Relaxed surfaces of V2Ni6O9 (R-3)

Miller indices refer to the conventional cell with roughly a = 5.1 Å, c = 21.6 Å. A slab's termination, or an adsorbate's site, needn't be the most stable one. Unless it was free, the lattice is the bulk crystal's, which may come from another functional.

A (2-1-16) slab (30 Ni, 45 O and 10 V atoms, net moment 20 μB), relaxed in r2SCAN:
85
Lattice="8.8305 0 0 2.9435 8.8036 0 0 0 23.0864" pbc="T T F"
O 3.02 8.588 7.096
O 5.697 5.754 7.309
O 6.063 0.034 7.415
Ni 4.436 1.383 7.354
Ni 7.426 1.461 7.428
O 2.934 2.871 7.407
O 5.911 2.901 7.382
O 8.826 2.882 7.403
Ni 1.497 4.329 7.426
Ni 4.39 4.309 7.395
Ni 7.346 4.482 7.358
O 8.967 5.776 7.362
O 2.901 5.883 7.434
V 10.238 7.31 7.353
O 2.857 0.062 7.547
Ni 1.412 1.413 7.475
V 4.475 7.308 7.475
O 4.458 1.442 9.345
Ni 5.854 2.95 9.445
Ni 8.819 2.909 9.428
O 7.35 4.41 9.417
Ni 5.915 5.868 9.387
Ni 8.789 5.865 9.399
O 4.495 7.297 9.385
O 10.176 7.326 9.369
V 2.986 0.022 9.507
V 5.896 0.018 9.462
O 1.565 1.488 9.539
O 7.261 1.48 9.492
Ni 2.983 2.933 9.471
O 4.399 4.419 9.453
O 10.292 4.397 9.479
Ni 2.918 5.905 9.472
O 7.355 7.433 9.563
O 8.779 2.873 11.433
V 1.479 1.485 11.54
V 7.329 1.476 11.524
O 2.828 3.004 11.534
O 5.967 3.023 11.538
Ni 4.412 4.385 11.492
O 2.938 5.866 11.537
O 5.881 5.88 11.519
O 8.831 5.88 11.545
Ni 4.374 7.328 11.535
Ni 10.353 7.334 11.52
O 5.778 8.733 11.518
O 8.968 8.747 11.512
O 0.04 0.092 11.649
Ni 7.387 4.432 11.551
Ni 10.242 4.409 11.56
Ni 7.354 7.376 11.574
O 7.237 1.48 13.527
O 4.416 4.334 13.514
Ni 2.985 0.005 13.627
Ni 5.849 0.019 13.595
Ni 8.837 0.048 13.646
O 1.595 1.472 13.572
V 2.956 2.914 13.582
V 5.853 2.969 13.566
Ni 8.844 5.836 13.613
O 4.411 7.349 13.646
O 7.379 7.342 13.611
O 10.301 7.351 13.599
O 4.389 1.548 13.745
O 1.598 4.414 13.675
O 7.272 4.48 13.654
Ni 2.975 5.884 13.671
Ni 5.858 5.898 13.654
O 6.019 2.936 15.541
Ni 1.402 1.506 15.639
Ni 7.449 1.551 15.589
O 2.803 2.918 15.629
O 2.924 0.031 15.681
O 5.891 0.074 15.663
O 8.83 0.066 15.665
Ni 4.405 1.551 15.728
V 1.548 4.406 15.691
V 7.291 4.435 15.66
O 8.838 5.845 15.661
O 2.789 5.986 15.709
O 6.043 5.985 15.707
Ni 4.425 7.283 15.7
Ni 7.384 7.433 15.663
Ni 10.272 7.426 15.651
O 8.818 3.155 16.013
